Relaxed surfaces of YbIr3B (Pm-3m)

Miller indices refer to the conventional cell with roughly a = 4.2 Å. A slab's termination, or an adsorbate's site, needn't be the most stable one. Unless it was free, the lattice is the bulk crystal's, which may come from another functional.

A (111) slab (6 B, 18 Ir and 6 Yb atoms, net moment 3.7 μB), relaxed in RPBE:
30
Lattice="5.9859 0 0 0 10.3678 0 0 0 22.5711" pbc="T T F"
B 0 0.014 7.787
Yb 0 3.47 8.615
Yb 2.993 8.648 8.639
Ir 1.413 0.858 9.002
Ir 4.573 0.858 9.002
Ir 2.993 3.605 8.991
Ir 1.658 5.934 8.961
Ir 4.328 5.934 8.961
Ir 0 8.749 8.999
B 0 6.805 9.838
B 2.993 1.818 10.061
Ir 1.477 7.72 11.24
Ir 4.509 7.72 11.24
Yb 0 0 11.286
Ir 2.993 0 11.286
Ir 1.477 2.648 11.331
Ir 4.509 2.648 11.331
Ir 0 5.184 11.286
Yb 2.993 5.184 11.286
B 2.993 8.549 12.51
B 0 3.563 12.733
Ir 0 1.619 13.572
Ir 1.658 4.433 13.61
Ir 4.328 4.433 13.61
Ir 2.993 6.763 13.58
Ir 1.413 9.51 13.569
Ir 4.573 9.51 13.569
Yb 2.993 1.72 13.932
Yb 0 6.897 13.956
B 0 10.353 14.784

A (111) slab with N added as an adsorbate (6 B, 18 Ir, 1 N and 6 Yb atoms, net moment 3.7 μB), relaxed in RPBE with the first 19 atoms held:
31
Lattice="5.9859 0 0 0 10.3678 0 0 0 22.5711" pbc="T T F"
B 0 0.014 6.537
Yb 0 3.47 7.365
Yb 2.993 8.648 7.389
Ir 2.993 3.605 7.741
Ir 1.658 5.934 7.711
Ir 4.328 5.934 7.711
Ir 0 8.749 7.749
Ir 1.413 0.858 7.752
Ir 4.573 0.858 7.752
B 0 6.805 8.588
B 2.993 1.818 8.811
Yb 0 0 10.036
Ir 2.993 0 10.036
Ir 0 5.184 10.036
Yb 2.993 5.184 10.036
Ir 1.477 7.72 9.99
Ir 4.509 7.72 9.99
Ir 1.477 2.648 10.081
Ir 4.509 2.648 10.081
B 2.981 8.54 11.271
B 0.043 3.558 11.481
Ir 5.94 1.662 12.298
Ir 4.35 4.416 12.339
Ir 3.017 6.741 12.336
Ir 1.401 9.526 12.327
Ir 4.51 9.513 12.29
Ir 1.695 4.43 12.371
Yb 0.019 6.91 12.697
Yb 3.005 1.688 12.862
B 0.119 10.276 13.717
N 4.897 0.581 13.885
